Relaxed crystal structures

Fe3O4 (Imma), relaxed in PBE+U:
{"group": "Imma", "cell": {"a": 6.04, "b": 5.974, "c": 8.592}, "sites": [["Fe", "4e", 0, 0.25, 0.8813], ["Fe", "4b", 0, 0, 0.5], ["Fe", "4c", 0.25, 0.25, 0.25], ["O", "8h", 0, 0.4862, 0.2479], ["O", "8i", 0.2541, 0.25, 0.0117]]}

CuFeO2 (R-3m), relaxed in r2SCANh:
{"group": "R-3m", "cell": {"a": 3.029, "c": 17.067}, "sites": [["Cu", "3a", 0, 0, 0], ["Fe", "3b", 0, 0, 0.5], ["O", "6c", 0, 0, 0.1071]]}
